Relaxed crystal structures

HfOs3 (Pm-3m), relaxed in r2SCAN:
{"group": "Pm-3m", "cell": {"a": 3.952}, "sites": [["Hf", "1a", 0, 0, 0], ["Os", "3c", 0, 0.5, 0.5]]}

HfN (Pm-3m), relaxed in r2SCAN:
{"group": "Pm-3m", "cell": {"a": 4.409}, "sites": [["Hf", "3c", 0, 0.5, 0.5], ["N", "3d", 0.5, 0, 0]]}
